Relaxed crystal structures

V2RuAg (P4/nmm), relaxed in r2SCAN:
{"group": "P4/nmm", "origin": 2, "cell": {"a": 2.887, "c": 14.122}, "sites": [["V", "2c", 0.25, 0.25, 0.056], ["V", "2c", 0.25, 0.25, 0.2838], ["Ru", "2c", 0.25, 0.25, 0.8412], ["Ag", "2c", 0.25, 0.25, 0.5736]]}

V2RuAg (I4/mmm), relaxed in r2SCAN:
{"group": "I4/mmm", "cell": {"a": 3.931, "c": 7.409}, "sites": [["V", "4d", 0, 0.5, 0.25], ["Ru", "2a", 0, 0, 0], ["Ag", "2b", 0, 0, 0.5]]}

V2RuAg (I4/mmm), no spin, relaxed in r2SCAN:
{"group": "I4/mmm", "cell": {"a": 3.887, "c": 7.448}, "sites": [["V", "4d", 0, 0.5, 0.25], ["Ru", "2a", 0, 0, 0], ["Ag", "2b", 0, 0, 0.5]]}

V2RuAg (I-4m2), relaxed in r2SCAN:
{"group": "I-4m2", "cell": {"a": 4.07, "c": 6.978}, "sites": [["V", "2a", 0, 0, 0], ["V", "2c", 0, 0.5, 0.25], ["Ru", "2b", 0, 0, 0.5], ["Ag", "2d", 0, 0.5, 0.75]]}

V2RuAg (P4/nmm), relaxed in r2SCAN:
{"group": "P4/nmm", "origin": 2, "cell": {"a": 2.966, "c": 13.106}, "sites": [["V", "2c", 0.25, 0.25, 0.0533], ["V", "2c", 0.25, 0.25, 0.8277], ["Ru", "2c", 0.25, 0.25, 0.2722], ["Ag", "2c", 0.25, 0.25, 0.5738]]}

V2RuAg (P4/mmm), relaxed in r2SCAN:
{"group": "P4/mmm", "cell": {"a": 2.955, "c": 19.692}, "sites": [["Ru", "1a", 0, 0, 0], ["V", "2h", 0.5, 0.5, 0.0774], ["V", "2g", 0, 0, 0.1514], ["V", "2h", 0.5, 0.5, 0.229], ["Ru", "2g", 0, 0, 0.297], ["Ag", "2h", 0.5, 0.5, 0.3998], ["Ag", "1b", 0, 0, 0.5]]}

V2RuAg (Cmmm), relaxed in r2SCAN:
{"group": "Cmmm", "cell": {"a": 4.259, "b": 9.263, "c": 8.792}, "sites": [["Ru", "2a", 0, 0, 0], ["V", "4i", 0, 0.3316, 0], ["Ru", "4l", 0, 0.5, 0.2223], ["V", "8n", 0, 0.1662, 0.2357], ["Ag", "2d", 0, 0, 0.5], ["Ag", "4j", 0, 0.3339, 0.5]]}

V2RuAg (P4/nmm), relaxed in r2SCAN:
{"group": "P4/nmm", "origin": 2, "cell": {"a": 2.957, "c": 130.48}, "sites": [["V", "2c", 0.25, 0.25, 0.0056], ["Ru", "2c", 0.25, 0.25, 0.9827], ["V", "2c", 0.25, 0.25, 0.029], ["V", "2c", 0.25, 0.25, 0.9598], ["Ru", "2c", 0.25, 0.25, 0.0519], ["V", "2c", 0.25, 0.25, 0.9364], ["V", "2c", 0.25, 0.25, 0.0749], ["Ru", "2c", 0.25, 0.25, 0.9135], ["V", "2c", 0.25, 0.25, 0.0982], ["V", "2c", 0.25, 0.25, 0.8905], ["Ru", "2c", 0.25, 0.25, 0.1212], ["V", "2c", 0.25, 0.25, 0.8672], ["V", "2c", 0.25, 0.25, 0.1441], ["Ru", "2c", 0.25, 0.25, 0.8442], ["V", "2c", 0.25, 0.25, 0.1675], ["V", "2c", 0.25, 0.25, 0.8213], ["Ru", "2c", 0.25, 0.25, 0.1904], ["V", "2c", 0.25, 0.25, 0.7979], ["V", "2c", 0.25, 0.25, 0.2133], ["Ru", "2c", 0.25, 0.25, 0.775], ["V", "2c", 0.25, 0.25, 0.2367], ["V", "2c", 0.25, 0.25, 0.7521], ["Ru", "2c", 0.25, 0.25, 0.2596], ["V", "2c", 0.25, 0.25, 0.7287], ["V", "2c", 0.25, 0.25, 0.2826], ["Ru", "2c", 0.25, 0.25, 0.7059], ["V", "2c", 0.25, 0.25, 0.306], ["V", "2c", 0.25, 0.25, 0.683], ["V", "2c", 0.25, 0.25, 0.3288], ["Ru", "2c", 0.25, 0.25, 0.661], ["Ag", "2c", 0.25, 0.25, 0.3546], ["Ag", "2c", 0.25, 0.25, 0.6303], ["Ag", "2c", 0.25, 0.25, 0.385], ["Ag", "2c", 0.25, 0.25, 0.5996], ["Ag", "2c", 0.25, 0.25, 0.4157], ["Ag", "2c", 0.25, 0.25, 0.569], ["Ag", "2c", 0.25, 0.25, 0.4463], ["Ag", "2c", 0.25, 0.25, 0.5383], ["Ag", "2c", 0.25, 0.25, 0.477], ["Ag", "2c", 0.25, 0.25, 0.5077]]}

V2RuAg (P4/mmm), relaxed in r2SCAN:
{"group": "P4/mmm", "cell": {"a": 2.935, "c": 20.285}, "sites": [["Ru", "1a", 0, 0, 0], ["V", "2h", 0.5, 0.5, 0.0756], ["V", "2g", 0, 0, 0.1484], ["Ru", "2h", 0.5, 0.5, 0.2233], ["V", "2g", 0, 0, 0.3018], ["Ag", "2h", 0.5, 0.5, 0.4006], ["Ag", "1b", 0, 0, 0.5]]}

V2RuAu (I4/mmm), relaxed in r2SCAN:
{"group": "I4/mmm", "cell": {"a": 3.885, "c": 7.528}, "sites": [["V", "4d", 0, 0.5, 0.25], ["Ru", "2a", 0, 0, 0], ["Au", "2b", 0, 0, 0.5]]}

V2RuAg (P4/nmm), relaxed in r2SCAN:
{"group": "P4/nmm", "origin": 2, "cell": {"a": 2.957, "c": 78.34}, "sites": [["V", "2c", 0.25, 0.25, 0.0096], ["V", "2c", 0.25, 0.25, 0.0486], ["V", "2c", 0.25, 0.25, 0.0858], ["V", "2c", 0.25, 0.25, 0.1248], ["V", "2c", 0.25, 0.25, 0.2014], ["V", "2c", 0.25, 0.25, 0.2404], ["V", "2c", 0.25, 0.25, 0.3172], ["V", "2c", 0.25, 0.25, 0.7022], ["V", "2c", 0.25, 0.25, 0.741], ["V", "2c", 0.25, 0.25, 0.8173], ["V", "2c", 0.25, 0.25, 0.8562], ["V", "2c", 0.25, 0.25, 0.9328], ["Ru", "2c", 0.25, 0.25, 0.1632], ["Ru", "2c", 0.25, 0.25, 0.2788], ["Ru", "2c", 0.25, 0.25, 0.6659], ["Ru", "2c", 0.25, 0.25, 0.7792], ["Ru", "2c", 0.25, 0.25, 0.8944], ["Ru", "2c", 0.25, 0.25, 0.9713], ["Ag", "2c", 0.25, 0.25, 0.3601], ["Ag", "2c", 0.25, 0.25, 0.4107], ["Ag", "2c", 0.25, 0.25, 0.4618], ["Ag", "2c", 0.25, 0.25, 0.5127], ["Ag", "2c", 0.25, 0.25, 0.5638], ["Ag", "2c", 0.25, 0.25, 0.6148]]}

V2RuAg (P4/nmm), no spin, relaxed in r2SCAN:
{"group": "P4/nmm", "origin": 2, "cell": {"a": 2.957, "c": 130.501}, "sites": [["V", "2c", 0.25, 0.25, 0.0058], ["Ru", "2c", 0.25, 0.25, 0.9828], ["V", "2c", 0.25, 0.25, 0.0291], ["V", "2c", 0.25, 0.25, 0.9597], ["V", "2c", 0.25, 0.25, 0.0515], ["Ru", "2c", 0.25, 0.25, 0.9366], ["V", "2c", 0.25, 0.25, 0.0749], ["V", "2c", 0.25, 0.25, 0.9137], ["Ru", "2c", 0.25, 0.25, 0.0979], ["V", "2c", 0.25, 0.25, 0.8903], ["V", "2c", 0.25, 0.25, 0.1209], ["Ru", "2c", 0.25, 0.25, 0.8674], ["V", "2c", 0.25, 0.25, 0.1442], ["V", "2c", 0.25, 0.25, 0.8445], ["Ru", "2c", 0.25, 0.25, 0.1672], ["V", "2c", 0.25, 0.25, 0.8211], ["V", "2c", 0.25, 0.25, 0.1901], ["Ru", "2c", 0.25, 0.25, 0.7982], ["V", "2c", 0.25, 0.25, 0.2135], ["V", "2c", 0.25, 0.25, 0.7753], ["Ru", "2c", 0.25, 0.25, 0.2364], ["V", "2c", 0.25, 0.25, 0.7519], ["V", "2c", 0.25, 0.25, 0.2593], ["Ru", "2c", 0.25, 0.25, 0.729], ["V", "2c", 0.25, 0.25, 0.2827], ["V", "2c", 0.25, 0.25, 0.7061], ["Ru", "2c", 0.25, 0.25, 0.3058], ["V", "2c", 0.25, 0.25, 0.6828], ["V", "2c", 0.25, 0.25, 0.3288], ["Ru", "2c", 0.25, 0.25, 0.661], ["Ag", "2c", 0.25, 0.25, 0.3546], ["Ag", "2c", 0.25, 0.25, 0.6303], ["Ag", "2c", 0.25, 0.25, 0.385], ["Ag", "2c", 0.25, 0.25, 0.5997], ["Ag", "2c", 0.25, 0.25, 0.4157], ["Ag", "2c", 0.25, 0.25, 0.569], ["Ag", "2c", 0.25, 0.25, 0.4463], ["Ag", "2c", 0.25, 0.25, 0.5383], ["Ag", "2c", 0.25, 0.25, 0.477], ["Ag", "2c", 0.25, 0.25, 0.5077]]}
